Relaxed surfaces of IrCu3 (R-3m)

Miller indices refer to the conventional cell with roughly a = 2.6 Å, c = 25.1 Å. A slab's termination, or an adsorbate's site, needn't be the most stable one. Unless it was free, the lattice is the bulk crystal's, which may come from another functional.

A (0001) slab (3 Cu and 1 Ir atoms), relaxed in RPBE with the first 2 atoms held:
4
Lattice="2.6664 0 0 -1.3332 2.3092 0 0 0 20.6753" pbc="T T F"
Ir 0 0 5.948
Cu 0 1.539 8.111
Cu 1.333 0.77 10.187
Cu 0 0 12.239

A (0001) slab with S added as an adsorbate (21 Cu, 7 Ir and 1 S atoms), relaxed in RPBE with the first 14 atoms held:
29
Lattice="-1.3332 6.9276 0 -6.6661 2.3092 0 0 0 20.6753" pbc="T T F"
Cu 0 0 5.935
Cu -4 2.309 5.935
Cu -1.333 2.309 5.935
Cu -5.333 4.618 5.935
Cu -2.666 4.618 5.935
Cu -6.666 6.928 5.935
Cu -4 6.928 5.935
Cu -1.333 0.77 7.987
Cu -5.333 3.079 7.987
Cu -2.666 3.079 7.987
Cu -6.666 5.388 7.987
Cu -4 5.388 7.987
Cu -1.333 5.388 7.987
Cu -5.333 7.697 7.987
Cu -6.666 3.849 10.021
Cu -4.013 3.845 10.027
Cu -1.322 3.839 10.027
Cu -2.663 6.172 10.027
Cu -2.691 1.523 10.106
Cu -5.334 6.188 10.106
Cu -6.639 8.454 10.106
Ir -2.666 4.619 12.114
Ir -0.031 0.025 12.179
Ir -1.296 2.324 12.179
Ir -5.338 4.579 12.179
Ir -3.994 2.388 12.376
Ir -6.737 6.894 12.376
Ir -3.934 6.884 12.376
S -5.333 7.698 13.958

A (0001) slab with S added as an adsorbate (21 Cu, 7 Ir and 1 S atoms), relaxed in RPBE with the first 14 atoms held:
29
Lattice="-1.3332 6.9276 0 -6.6661 2.3092 0 0 0 20.6753" pbc="T T F"
Cu 0 0 5.935
Cu -4 2.309 5.935
Cu -1.333 2.309 5.935
Cu -5.333 4.618 5.935
Cu -2.666 4.618 5.935
Cu -6.666 6.928 5.935
Cu -4 6.928 5.935
Cu -1.333 0.77 7.987
Cu -5.333 3.079 7.987
Cu -2.666 3.079 7.987
Cu -6.666 5.388 7.987
Cu -4 5.388 7.987
Cu -1.333 5.388 7.987
Cu -5.333 7.697 7.987
Cu -3.995 3.82 10.05
Cu -1.336 3.817 10.038
Cu -6.693 3.859 10.05
Cu -5.311 6.177 10.05
Cu -2.692 6.176 10.038
Cu -6.637 8.48 10.038
Cu -2.666 1.539 10.185
Ir -5.333 4.618 12.165
Ir -2.655 4.635 12.154
Ir -6.686 6.929 12.154
Ir -7.991 9.219 12.154
Ir -4.086 2.36 12.428
Ir -1.246 2.358 12.428
Ir -4.001 6.828 12.428
S -2.666 1.539 13.989
